Relaxed structures from a DFT study of the reaction SiH3CH3(g) → SiH3* + CH3* (dissociative adsorption; the two halves go to the two atoms of one dimer) at whichever two nearby dimer atoms give the lowest path (bare Si and bare Si) on clean Si(001)-2×1

They can include metastable forms and reference structures, such as a clean host or a free molecule. Learned potentials proposed many of the starting structures, and made any amorphous part.

A slab (CH38Si113), relaxed in r2SCAN+rVV10 with the first 64 atoms held:
152
Lattice="15.3748 0 0 0 15.3748 0 0 0 27.5" pbc="T T F"
H 1.922 0.789 6
H 5.766 0.789 6
H 9.609 0.789 6
H 13.453 0.789 6
H 1.922 3.055 6
H 5.766 3.055 6
H 9.609 3.055 6
H 13.453 3.055 6
H 1.922 4.633 6
H 5.766 4.633 6
H 9.609 4.633 6
H 13.453 4.633 6
H 1.922 6.899 6
H 5.766 6.899 6
H 9.609 6.899 6
H 13.453 6.899 6
H 1.922 8.476 6
H 5.766 8.476 6
H 9.609 8.476 6
H 13.453 8.476 6
H 1.922 10.742 6
H 5.766 10.742 6
H 9.609 10.742 6
H 13.453 10.742 6
H 1.922 12.32 6
H 5.766 12.32 6
H 9.609 12.32 6
H 13.453 12.32 6
H 1.922 14.586 6
H 5.766 14.586 6
H 9.609 14.586 6
H 13.453 14.586 6
Si 1.922 1.922 6.968
Si 5.766 1.922 6.968
Si 9.609 1.922 6.968
Si 13.453 1.922 6.968
Si 1.922 5.766 6.968
Si 5.766 5.766 6.968
Si 9.609 5.766 6.968
Si 13.453 5.766 6.968
Si 1.922 9.609 6.968
Si 5.766 9.609 6.968
Si 9.609 9.609 6.968
Si 13.453 9.609 6.968
Si 1.922 13.453 6.968
Si 5.766 13.453 6.968
Si 9.609 13.453 6.968
Si 13.453 13.453 6.968
Si 0 1.922 8.327
Si 3.844 1.922 8.327
Si 7.687 1.922 8.327
Si 11.531 1.922 8.327
Si 0 5.766 8.327
Si 3.844 5.766 8.327
Si 7.687 5.766 8.327
Si 11.531 5.766 8.327
Si 0 9.609 8.327
Si 3.844 9.609 8.327
Si 7.687 9.609 8.327
Si 11.531 9.609 8.327
Si 0 13.453 8.327
Si 3.844 13.453 8.327
Si 7.687 13.453 8.327
Si 11.531 13.453 8.327
Si 3.862 0 9.686
Si 7.627 0 9.684
Si 11.547 0 9.684
Si 15.309 0 9.682
Si 3.908 3.843 9.682
Si 7.671 3.841 9.683
Si 11.591 3.844 9.684
Si 15.357 3.844 9.686
Si 3.861 7.687 9.684
Si 7.623 7.688 9.679
Si 11.546 7.688 9.684
Si 15.309 7.688 9.681
Si 3.91 11.531 9.682
Si 7.674 11.532 9.685
Si 11.592 11.53 9.684
Si 15.357 11.53 9.686
Si 1.89 0 10.938
Si 9.581 0 10.945
Si 1.954 3.844 10.94
Si 9.635 3.842 10.943
Si 1.89 7.687 10.937
Si 9.576 7.687 10.937
Si 1.955 11.532 10.939
Si 9.639 11.527 10.947
Si 5.739 0.001 11.143
Si 13.423 0 11.141
Si 5.796 3.841 11.14
Si 13.479 3.847 11.143
Si 5.738 7.687 11.139
Si 13.424 7.688 11.14
Si 5.797 11.533 11.14
Si 13.48 11.528 11.144
Si 1.923 1.921 12.266
Si 9.613 1.921 12.272
Si 1.924 5.767 12.266
Si 9.605 5.764 12.258
Si 1.928 9.608 12.265
Si 9.612 9.605 12.269
Si 1.923 13.454 12.266
Si 9.611 13.453 12.269
Si 13.451 1.924 12.55
Si 5.778 5.763 12.543
Si 5.779 9.611 12.544
Si 13.451 13.452 12.549
Si 5.77 1.921 12.554
Si 13.446 5.771 12.552
Si 13.449 9.605 12.555
Si 5.77 13.455 12.552
Si 0.105 1.811 13.8
Si 7.8 1.819 13.809
Si 3.738 2.025 13.803
Si 11.429 2.038 13.81
Si 3.75 5.655 13.792
Si 11.399 5.679 13.774
Si 0.106 5.871 13.8
Si 7.799 5.888 13.802
Si 0.111 9.497 13.798
Si 7.8 9.485 13.806
Si 3.752 9.723 13.794
Si 11.409 9.7 13.794
Si 11.427 13.346 13.805
Si 3.738 13.353 13.803
Si 0.105 13.559 13.8
Si 7.799 13.558 13.806
Si 2.841 0.002 14.539
Si 10.554 0.005 14.541
Si 0.991 3.841 14.532
Si 8.68 3.857 14.527
Si 2.885 7.689 14.522
Si 0.992 11.53 14.531
Si 8.676 11.519 14.524
Si 10.598 7.685 14.707
Si 10.903 3.869 15.245
Si 0.665 7.683 15.247
Si 10.896 11.524 15.246
Si 8.331 0 15.256
Si 3.215 3.845 15.254
Si 8.272 7.686 15.312
Si 3.214 11.532 15.254
Si 0.615 15.373 15.266
H 13.281 6.525 16.316
H 11.156 7.68 16.374
H 13.509 9.594 16.45
Si 12.495 7.46 17.146
C 13.247 9.13 17.402
H 12.559 9.792 17.93
H 14.163 9.026 17.988
H 12.004 6.814 18.384

A slab (CH38Si113), relaxed in r2SCAN+rVV10 with the first 64 atoms held:
152
Lattice="15.3748 0 0 0 15.3748 0 0 0 27.5" pbc="T T F"
H 1.922 0.789 6
H 5.766 0.789 6
H 9.609 0.789 6
H 13.453 0.789 6
H 1.922 3.055 6
H 5.766 3.055 6
H 9.609 3.055 6
H 13.453 3.055 6
H 1.922 4.633 6
H 5.766 4.633 6
H 9.609 4.633 6
H 13.453 4.633 6
H 1.922 6.899 6
H 5.766 6.899 6
H 9.609 6.899 6
H 13.453 6.899 6
H 1.922 8.476 6
H 5.766 8.476 6
H 9.609 8.476 6
H 13.453 8.476 6
H 1.922 10.742 6
H 5.766 10.742 6
H 9.609 10.742 6
H 13.453 10.742 6
H 1.922 12.32 6
H 5.766 12.32 6
H 9.609 12.32 6
H 13.453 12.32 6
H 1.922 14.586 6
H 5.766 14.586 6
H 9.609 14.586 6
H 13.453 14.586 6
Si 1.922 1.922 6.968
Si 5.766 1.922 6.968
Si 9.609 1.922 6.968
Si 13.453 1.922 6.968
Si 1.922 5.766 6.968
Si 5.766 5.766 6.968
Si 9.609 5.766 6.968
Si 13.453 5.766 6.968
Si 1.922 9.609 6.968
Si 5.766 9.609 6.968
Si 9.609 9.609 6.968
Si 13.453 9.609 6.968
Si 1.922 13.453 6.968
Si 5.766 13.453 6.968
Si 9.609 13.453 6.968
Si 13.453 13.453 6.968
Si 0 1.922 8.327
Si 3.844 1.922 8.327
Si 7.687 1.922 8.327
Si 11.531 1.922 8.327
Si 0 5.766 8.327
Si 3.844 5.766 8.327
Si 7.687 5.766 8.327
Si 11.531 5.766 8.327
Si 0 9.609 8.327
Si 3.844 9.609 8.327
Si 7.687 9.609 8.327
Si 11.531 9.609 8.327
Si 0 13.453 8.327
Si 3.844 13.453 8.327
Si 7.687 13.453 8.327
Si 11.531 13.453 8.327
Si 3.86 0 9.685
Si 7.622 0 9.683
Si 11.548 0 9.685
Si 15.313 0 9.682
Si 3.905 3.844 9.685
Si 7.668 3.844 9.687
Si 11.595 3.843 9.681
Si 15.359 3.841 9.682
Si 3.859 7.688 9.685
Si 7.622 7.688 9.681
Si 11.548 7.687 9.684
Si 15.311 7.688 9.679
Si 3.906 11.53 9.685
Si 7.669 11.531 9.688
Si 11.597 11.531 9.681
Si 15.363 11.532 9.684
Si 1.893 0 10.942
Si 9.577 0 10.94
Si 1.948 3.842 10.942
Si 9.64 3.845 10.94
Si 1.889 7.688 10.938
Si 9.577 7.688 10.937
Si 1.952 11.526 10.948
Si 9.642 11.531 10.939
Si 5.736 0 11.144
Si 13.426 0.001 11.14
Si 5.791 3.845 11.147
Si 13.483 3.843 11.136
Si 5.737 7.688 11.142
Si 13.425 7.687 11.137
Si 5.792 11.53 11.148
Si 13.485 11.532 11.136
Si 1.922 1.92 12.27
Si 9.611 1.923 12.268
Si 1.916 5.764 12.257
Si 9.611 5.768 12.266
Si 1.925 9.605 12.271
Si 9.615 9.608 12.265
Si 1.921 13.454 12.268
Si 9.611 13.453 12.268
Si 13.458 1.923 12.547
Si 13.465 5.763 12.54
Si 13.467 9.612 12.541
Si 13.458 13.453 12.545
Si 5.764 1.921 12.556
Si 5.759 5.77 12.555
Si 5.761 9.605 12.558
Si 5.764 13.455 12.555
Si 0.108 1.818 13.804
Si 7.796 1.811 13.806
Si 3.735 2.033 13.812
Si 11.431 2.032 13.799
Si 3.709 5.679 13.775
Si 11.438 5.655 13.79
Si 0.11 5.886 13.801
Si 7.795 5.87 13.802
Si 0.11 9.486 13.804
Si 7.8 9.498 13.801
Si 3.72 9.699 13.797
Si 11.44 9.724 13.791
Si 11.431 13.346 13.798
Si 3.733 13.352 13.807
Si 0.107 13.559 13.801
Si 7.796 13.559 13.806
Si 2.84 0.006 14.542
Si 10.555 0.001 14.536
Si 8.683 3.841 14.534
Si 0.988 3.856 14.526
Si 10.575 7.69 14.52
Si 0.982 11.521 14.523
Si 8.684 11.529 14.534
Si 2.909 7.684 14.711
Si 3.211 3.867 15.243
Si 3.201 11.526 15.244
Si 0.615 0 15.263
Si 10.908 3.848 15.255
Si 0.582 7.685 15.309
Si 8.357 7.683 15.25
Si 10.909 11.531 15.255
Si 8.332 15.372 15.261
H 5.607 6.558 16.24
H 3.466 7.679 16.378
H 5.784 9.627 16.482
Si 4.823 7.45 17.118
C 5.554 9.121 17.421
H 6.487 9.009 17.98
H 4.87 9.749 17.993
H 4.368 6.75 18.34

A slab (CH38Si113), relaxed in r2SCAN+rVV10 with the first 64 atoms held:
152
Lattice="15.3748 0 0 0 15.3748 0 0 0 27.5" pbc="T T F"
H 1.922 0.789 6
H 5.766 0.789 6
H 9.609 0.789 6
H 13.453 0.789 6
H 1.922 3.055 6
H 5.766 3.055 6
H 9.609 3.055 6
H 13.453 3.055 6
H 1.922 4.633 6
H 5.766 4.633 6
H 9.609 4.633 6
H 13.453 4.633 6
H 1.922 6.899 6
H 5.766 6.899 6
H 9.609 6.899 6
H 13.453 6.899 6
H 1.922 8.476 6
H 5.766 8.476 6
H 9.609 8.476 6
H 13.453 8.476 6
H 1.922 10.742 6
H 5.766 10.742 6
H 9.609 10.742 6
H 13.453 10.742 6
H 1.922 12.32 6
H 5.766 12.32 6
H 9.609 12.32 6
H 13.453 12.32 6
H 1.922 14.586 6
H 5.766 14.586 6
H 9.609 14.586 6
H 13.453 14.586 6
Si 1.922 1.922 6.968
Si 5.766 1.922 6.968
Si 9.609 1.922 6.968
Si 13.453 1.922 6.968
Si 1.922 5.766 6.968
Si 5.766 5.766 6.968
Si 9.609 5.766 6.968
Si 13.453 5.766 6.968
Si 1.922 9.609 6.968
Si 5.766 9.609 6.968
Si 9.609 9.609 6.968
Si 13.453 9.609 6.968
Si 1.922 13.453 6.968
Si 5.766 13.453 6.968
Si 9.609 13.453 6.968
Si 13.453 13.453 6.968
Si 0 1.922 8.327
Si 3.844 1.922 8.327
Si 7.687 1.922 8.327
Si 11.531 1.922 8.327
Si 0 5.766 8.327
Si 3.844 5.766 8.327
Si 7.687 5.766 8.327
Si 11.531 5.766 8.327
Si 0 9.609 8.327
Si 3.844 9.609 8.327
Si 7.687 9.609 8.327
Si 11.531 9.609 8.327
Si 0 13.453 8.327
Si 3.844 13.453 8.327
Si 7.687 13.453 8.327
Si 11.531 13.453 8.327
Si 3.861 0 9.685
Si 7.624 0 9.682
Si 11.549 0 9.685
Si 15.313 0 9.682
Si 3.905 3.844 9.684
Si 7.67 3.844 9.686
Si 11.597 3.844 9.682
Si 15.359 3.843 9.684
Si 3.858 7.687 9.685
Si 7.622 7.687 9.681
Si 11.548 7.687 9.685
Si 15.31 7.687 9.68
Si 3.905 11.531 9.684
Si 7.67 11.531 9.686
Si 11.596 11.531 9.682
Si 15.359 11.532 9.684
Si 1.893 0 10.94
Si 9.579 0 10.939
Si 1.949 3.844 10.944
Si 9.641 3.844 10.94
Si 1.888 7.687 10.939
Si 9.576 7.687 10.938
Si 1.95 11.53 10.944
Si 9.641 11.531 10.94
Si 5.738 0 11.142
Si 13.427 0 11.14
Si 5.793 3.843 11.144
Si 13.484 3.846 11.141
Si 5.737 7.687 11.14
Si 13.426 7.687 11.14
Si 5.792 11.531 11.144
Si 13.483 11.529 11.14
Si 1.923 1.92 12.268
Si 9.612 1.921 12.267
Si 1.921 5.765 12.264
Si 9.61 5.766 12.267
Si 1.921 9.609 12.264
Si 9.61 9.608 12.266
Si 1.923 13.454 12.268
Si 9.612 13.453 12.267
Si 13.459 1.923 12.547
Si 13.462 9.608 12.549
Si 13.458 13.452 12.546
Si 5.767 1.92 12.553
Si 5.761 5.767 12.55
Si 13.463 5.767 12.55
Si 5.762 9.607 12.551
Si 5.767 13.455 12.553
Si 0.11 1.817 13.803
Si 7.798 1.813 13.804
Si 3.738 2.027 13.805
Si 11.432 2.031 13.799
Si 3.719 5.67 13.779
Si 11.43 5.662 13.799
Si 0.114 5.885 13.809
Si 7.792 5.871 13.8
Si 0.112 9.489 13.807
Si 7.792 9.502 13.8
Si 3.72 9.705 13.78
Si 11.429 9.713 13.798
Si 11.432 13.345 13.799
Si 3.738 13.351 13.805
Si 0.109 13.558 13.802
Si 7.798 13.56 13.804
Si 2.842 0.002 14.539
Si 10.556 0.001 14.536
Si 8.681 3.844 14.534
Si 0.994 3.852 14.528
Si 10.543 7.688 14.539
Si 0.991 11.522 14.525
Si 8.681 11.53 14.533
Si 2.931 7.687 14.701
Si 3.218 3.854 15.243
Si 3.215 11.522 15.239
Si 0.619 0 15.263
Si 8.332 -0.001 15.26
Si 10.905 3.847 15.253
Si 0.606 7.688 15.304
Si 8.315 7.686 15.258
Si 10.906 11.529 15.253
H 3.827 7.74 16.202
H 2.658 6.242 17.715
Si 3.5 7.453 17.705
H 1.761 9.168 17.984
H 4.867 7.167 18.202
H 3.374 9.843 18.272
C 2.737 8.972 18.429
H 2.603 8.828 19.504

A slab (CH38Si113), relaxed in r2SCAN+rVV10 with the first 64 atoms held:
152
Lattice="15.3748 0 0 0 15.3748 0 0 0 27.5" pbc="T T F"
H 1.922 0.789 6
H 5.766 0.789 6
H 9.609 0.789 6
H 13.453 0.789 6
H 1.922 3.055 6
H 5.766 3.055 6
H 9.609 3.055 6
H 13.453 3.055 6
H 1.922 4.633 6
H 5.766 4.633 6
H 9.609 4.633 6
H 13.453 4.633 6
H 1.922 6.899 6
H 5.766 6.899 6
H 9.609 6.899 6
H 13.453 6.899 6
H 1.922 8.476 6
H 5.766 8.476 6
H 9.609 8.476 6
H 13.453 8.476 6
H 1.922 10.742 6
H 5.766 10.742 6
H 9.609 10.742 6
H 13.453 10.742 6
H 1.922 12.32 6
H 5.766 12.32 6
H 9.609 12.32 6
H 13.453 12.32 6
H 1.922 14.586 6
H 5.766 14.586 6
H 9.609 14.586 6
H 13.453 14.586 6
Si 1.922 1.922 6.968
Si 5.766 1.922 6.968
Si 9.609 1.922 6.968
Si 13.453 1.922 6.968
Si 1.922 5.766 6.968
Si 5.766 5.766 6.968
Si 9.609 5.766 6.968
Si 13.453 5.766 6.968
Si 1.922 9.609 6.968
Si 5.766 9.609 6.968
Si 9.609 9.609 6.968
Si 13.453 9.609 6.968
Si 1.922 13.453 6.968
Si 5.766 13.453 6.968
Si 9.609 13.453 6.968
Si 13.453 13.453 6.968
Si 0 1.922 8.327
Si 3.844 1.922 8.327
Si 7.687 1.922 8.327
Si 11.531 1.922 8.327
Si 0 5.766 8.327
Si 3.844 5.766 8.327
Si 7.687 5.766 8.327
Si 11.531 5.766 8.327
Si 0 9.609 8.327
Si 3.844 9.609 8.327
Si 7.687 9.609 8.327
Si 11.531 9.609 8.327
Si 0 13.453 8.327
Si 3.844 13.453 8.327
Si 7.687 13.453 8.327
Si 11.531 13.453 8.327
Si 3.87 -0.001 9.689
Si 7.631 -0.001 9.686
Si 11.551 0.004 9.68
Si 15.318 0.002 9.678
Si 3.901 3.842 9.678
Si 7.673 3.842 9.688
Si 11.587 3.844 9.688
Si 15.351 3.844 9.69
Si 3.867 7.689 9.687
Si 7.634 7.689 9.682
Si 11.562 7.685 9.673
Si 15.318 7.686 9.678
Si 3.903 11.532 9.681
Si 7.66 11.531 9.685
Si 11.572 11.53 9.69
Si 15.354 11.531 9.687
Si 1.896 0 10.939
Si 9.591 0.004 10.943
Si 1.949 3.844 10.94
Si 1.895 7.687 10.939
Si 9.601 7.682 10.924
Si 1.95 11.531 10.942
Si 9.636 3.846 10.959
Si 9.615 11.521 10.959
Si 13.43 0.012 11.13
Si 5.786 3.835 11.131
Si 5.747 7.695 11.143
Si 13.435 7.678 11.134
Si 5.782 11.536 11.143
Si 13.467 11.529 11.136
Si 13.472 3.849 11.151
Si 5.747 15.367 11.153
Si 1.921 1.921 12.266
Si 9.607 1.92 12.287
Si 1.918 5.766 12.267
Si 9.639 5.777 12.258
Si 1.921 9.607 12.267
Si 9.579 9.586 12.263
Si 1.923 13.455 12.268
Si 9.548 13.456 12.266
Si 5.748 5.758 12.526
Si 13.458 9.604 12.535
Si 13.472 13.463 12.525
Si 5.764 1.922 12.552
Si 13.449 1.922 12.558
Si 13.436 5.769 12.564
Si 5.77 9.616 12.555
Si 5.782 13.448 12.57
Si 7.787 5.808 13.74
Si 0.107 1.815 13.803
Si 7.784 1.809 13.821
Si 3.735 2.029 13.803
Si 11.426 2.037 13.83
Si 3.734 5.659 13.802
Si 11.394 5.732 13.808
Si 0.1 5.874 13.8
Si 0.104 9.497 13.799
Si 11.421 9.544 13.766
Si 7.807 9.647 13.795
Si 3.738 9.72 13.802
Si 3.741 13.346 13.802
Si 7.81 13.465 13.836
Si 11.437 13.475 13.761
Si 0.108 13.567 13.803
Si 10.446 0.054 14.549
Si 0.989 3.847 14.535
Si 8.706 3.821 14.539
Si 2.857 7.691 14.539
Si 0.981 11.53 14.531
Si 10.43 11.518 14.516
Si 2.853 15.373 14.538
Si 8.398 7.701 15
Si 10.808 7.659 15.047
Si 10.919 3.878 15.234
Si 8.239 11.538 15.176
Si 0.627 0.003 15.267
Si 3.213 3.845 15.262
Si 0.628 7.685 15.261
Si 3.202 11.533 15.257
Si 8.242 15.344 15.251
C 11.491 7.7 16.801
H 12.583 7.726 16.783
H 5.952 7.583 16.981
Si 7.433 7.568 17.125
H 11.18 6.806 17.346
H 11.13 8.579 17.338
H 7.833 6.292 17.776
H 7.847 8.703 17.987

A slab (CH38Si113), relaxed in r2SCAN+rVV10 with the first 64 atoms held:
152
Lattice="15.3748 0 0 0 15.3748 0 0 0 27.5" pbc="T T F"
H 1.922 0.789 6
H 5.766 0.789 6
H 9.609 0.789 6
H 13.453 0.789 6
H 1.922 3.055 6
H 5.766 3.055 6
H 9.609 3.055 6
H 13.453 3.055 6
H 1.922 4.633 6
H 5.766 4.633 6
H 9.609 4.633 6
H 13.453 4.633 6
H 1.922 6.899 6
H 5.766 6.899 6
H 9.609 6.899 6
H 13.453 6.899 6
H 1.922 8.476 6
H 5.766 8.476 6
H 9.609 8.476 6
H 13.453 8.476 6
H 1.922 10.742 6
H 5.766 10.742 6
H 9.609 10.742 6
H 13.453 10.742 6
H 1.922 12.32 6
H 5.766 12.32 6
H 9.609 12.32 6
H 13.453 12.32 6
H 1.922 14.586 6
H 5.766 14.586 6
H 9.609 14.586 6
H 13.453 14.586 6
Si 1.922 1.922 6.968
Si 5.766 1.922 6.968
Si 9.609 1.922 6.968
Si 13.453 1.922 6.968
Si 1.922 5.766 6.968
Si 5.766 5.766 6.968
Si 9.609 5.766 6.968
Si 13.453 5.766 6.968
Si 1.922 9.609 6.968
Si 5.766 9.609 6.968
Si 9.609 9.609 6.968
Si 13.453 9.609 6.968
Si 1.922 13.453 6.968
Si 5.766 13.453 6.968
Si 9.609 13.453 6.968
Si 13.453 13.453 6.968
Si 0 1.922 8.327
Si 3.844 1.922 8.327
Si 7.687 1.922 8.327
Si 11.531 1.922 8.327
Si 0 5.766 8.327
Si 3.844 5.766 8.327
Si 7.687 5.766 8.327
Si 11.531 5.766 8.327
Si 0 9.609 8.327
Si 3.844 9.609 8.327
Si 7.687 9.609 8.327
Si 11.531 9.609 8.327
Si 0 13.453 8.327
Si 3.844 13.453 8.327
Si 7.687 13.453 8.327
Si 11.531 13.453 8.327
Si 3.87 0.001 9.689
Si 7.631 0.001 9.686
Si 3.904 3.843 9.68
Si 7.659 3.844 9.683
Si 11.572 3.845 9.69
Si 15.354 3.844 9.687
Si 3.868 7.686 9.687
Si 7.634 7.685 9.682
Si 11.564 7.69 9.673
Si 15.319 7.689 9.678
Si 3.901 11.533 9.678
Si 7.671 11.534 9.686
Si 11.585 11.53 9.689
Si 15.351 11.531 9.689
Si 11.551 15.371 9.681
Si 15.319 15.372 9.678
Si 1.896 0 10.939
Si 1.95 3.843 10.941
Si 1.896 7.688 10.94
Si 9.603 7.691 10.923
Si 1.949 11.531 10.94
Si 9.59 15.369 10.945
Si 9.613 3.853 10.958
Si 9.632 11.528 10.958
Si 5.782 3.839 11.143
Si 13.467 3.846 11.135
Si 5.748 7.679 11.144
Si 13.437 7.697 11.133
Si 5.786 11.539 11.13
Si 13.431 15.363 11.131
Si 5.747 0.009 11.154
Si 13.471 11.527 11.151
Si 1.923 1.92 12.268
Si 9.547 1.918 12.265
Si 1.923 5.766 12.267
Si 9.58 5.788 12.262
Si 1.918 9.609 12.268
Si 9.635 9.596 12.256
Si 1.921 13.453 12.266
Si 9.606 13.453 12.29
Si 13.473 1.913 12.526
Si 13.464 5.771 12.535
Si 5.753 9.618 12.527
Si 5.782 1.928 12.572
Si 5.776 5.757 12.555
Si 13.44 9.605 12.564
Si 5.764 13.452 12.551
Si 13.45 13.453 12.558
Si 7.789 9.562 13.747
Si 0.109 1.807 13.804
Si 7.812 1.907 13.836
Si 11.439 1.903 13.76
Si 3.74 2.031 13.803
Si 3.742 5.654 13.798
Si 7.812 5.739 13.8
Si 11.427 5.825 13.763
Si 0.107 5.876 13.801
Si 0.102 9.499 13.804
Si 3.737 9.722 13.799
Si 11.395 9.655 13.796
Si 3.735 13.349 13.802
Si 11.427 13.338 13.83
Si 0.107 13.559 13.804
Si 7.781 13.566 13.823
Si 2.852 0.004 14.538
Si 0.982 3.842 14.534
Si 10.437 3.858 14.532
Si 2.861 7.686 14.528
Si 0.989 11.527 14.538
Si 8.709 11.555 14.534
Si 10.451 15.324 14.55
Si 8.388 7.673 15.033
Si 10.798 7.719 15.01
Si 8.246 0.031 15.249
Si 8.24 3.838 15.171
Si 10.921 11.497 15.236
Si 3.204 3.844 15.257
Si 0.64 7.688 15.259
Si 3.215 11.533 15.262
Si 0.627 15.37 15.268
C 7.691 7.718 16.781
H 6.599 7.753 16.754
Si 11.665 7.677 17.183
H 13.098 8.071 17.164
H 7.988 6.821 17.329
H 8.052 8.593 17.324
H 11.55 6.302 17.738
H 10.914 8.61 18.061

A slab (CH38Si113), relaxed in r2SCAN+rVV10 with the first 64 atoms held:
152
Lattice="15.3748 0 0 0 15.3748 0 0 0 27.5" pbc="T T F"
H 1.922 0.789 6
H 5.766 0.789 6
H 9.609 0.789 6
H 13.453 0.789 6
H 1.922 3.055 6
H 5.766 3.055 6
H 9.609 3.055 6
H 13.453 3.055 6
H 1.922 4.633 6
H 5.766 4.633 6
H 9.609 4.633 6
H 13.453 4.633 6
H 1.922 6.899 6
H 5.766 6.899 6
H 9.609 6.899 6
H 13.453 6.899 6
H 1.922 8.476 6
H 5.766 8.476 6
H 9.609 8.476 6
H 13.453 8.476 6
H 1.922 10.742 6
H 5.766 10.742 6
H 9.609 10.742 6
H 13.453 10.742 6
H 1.922 12.32 6
H 5.766 12.32 6
H 9.609 12.32 6
H 13.453 12.32 6
H 1.922 14.586 6
H 5.766 14.586 6
H 9.609 14.586 6
H 13.453 14.586 6
Si 1.922 1.922 6.968
Si 5.766 1.922 6.968
Si 9.609 1.922 6.968
Si 13.453 1.922 6.968
Si 1.922 5.766 6.968
Si 5.766 5.766 6.968
Si 9.609 5.766 6.968
Si 13.453 5.766 6.968
Si 1.922 9.609 6.968
Si 5.766 9.609 6.968
Si 9.609 9.609 6.968
Si 13.453 9.609 6.968
Si 1.922 13.453 6.968
Si 5.766 13.453 6.968
Si 9.609 13.453 6.968
Si 13.453 13.453 6.968
Si 0 1.922 8.327
Si 3.844 1.922 8.327
Si 7.687 1.922 8.327
Si 11.531 1.922 8.327
Si 0 5.766 8.327
Si 3.844 5.766 8.327
Si 7.687 5.766 8.327
Si 11.531 5.766 8.327
Si 0 9.609 8.327
Si 3.844 9.609 8.327
Si 7.687 9.609 8.327
Si 11.531 9.609 8.327
Si 0 13.453 8.327
Si 3.844 13.453 8.327
Si 7.687 13.453 8.327
Si 11.531 13.453 8.327
Si 3.87 -0.001 9.689
Si 7.631 0 9.686
Si 11.55 0.003 9.681
Si 15.318 0.002 9.678
Si 3.902 3.842 9.678
Si 7.673 3.842 9.688
Si 11.588 3.844 9.688
Si 15.351 3.844 9.69
Si 3.867 7.689 9.687
Si 7.634 7.689 9.682
Si 11.563 7.685 9.674
Si 15.318 7.686 9.678
Si 3.903 11.532 9.681
Si 7.66 11.531 9.685
Si 11.573 11.53 9.69
Si 15.355 11.531 9.687
Si 1.896 0.001 10.939
Si 9.59 0.005 10.945
Si 1.95 3.844 10.94
Si 1.896 7.687 10.939
Si 9.601 7.683 10.924
Si 1.95 11.532 10.942
Si 9.636 3.847 10.958
Si 9.616 11.522 10.959
Si 13.43 0.012 11.13
Si 5.787 3.836 11.13
Si 5.747 7.695 11.143
Si 13.436 7.678 11.134
Si 5.782 11.535 11.143
Si 13.467 11.53 11.135
Si 13.472 3.849 11.151
Si 5.747 15.367 11.153
Si 1.921 1.922 12.266
Si 9.606 1.921 12.288
Si 1.919 5.766 12.267
Si 9.64 5.778 12.257
Si 1.921 9.608 12.267
Si 9.581 9.588 12.263
Si 1.923 13.455 12.268
Si 9.55 13.456 12.267
Si 5.748 5.758 12.526
Si 13.46 9.605 12.534
Si 13.472 13.463 12.525
Si 5.764 1.923 12.552
Si 13.45 1.922 12.558
Si 13.437 5.769 12.563
Si 5.77 9.616 12.555
Si 5.782 13.447 12.57
Si 7.788 5.807 13.739
Si 0.108 1.814 13.804
Si 7.783 1.809 13.822
Si 3.735 2.028 13.803
Si 11.427 2.037 13.829
Si 3.734 5.658 13.802
Si 11.396 5.732 13.806
Si 0.101 5.873 13.8
Si 0.104 9.497 13.799
Si 11.423 9.546 13.764
Si 7.807 9.646 13.795
Si 3.738 9.719 13.801
Si 3.741 13.346 13.802
Si 7.811 13.465 13.835
Si 11.439 13.475 13.762
Si 0.108 13.567 13.803
Si 0.99 3.846 14.535
Si 8.707 3.821 14.539
Si 2.857 7.69 14.539
Si 0.98 11.53 14.532
Si 10.434 11.519 14.521
Si 2.853 15.372 14.538
Si 10.448 0.054 14.551
Si 8.401 7.701 14.999
Si 10.81 7.66 15.044
Si 10.921 3.878 15.233
Si 8.239 11.538 15.174
Si 8.243 15.343 15.25
Si 0.627 0.003 15.267
Si 3.214 3.844 15.262
Si 0.629 7.684 15.261
Si 3.202 11.532 15.256
C 11.492 7.702 16.799
H 12.584 7.722 16.783
H 5.975 7.573 17.012
Si 7.458 7.566 17.134
H 11.175 6.812 17.347
H 11.136 8.585 17.332
H 7.876 6.294 17.78
H 7.879 8.705 17.988
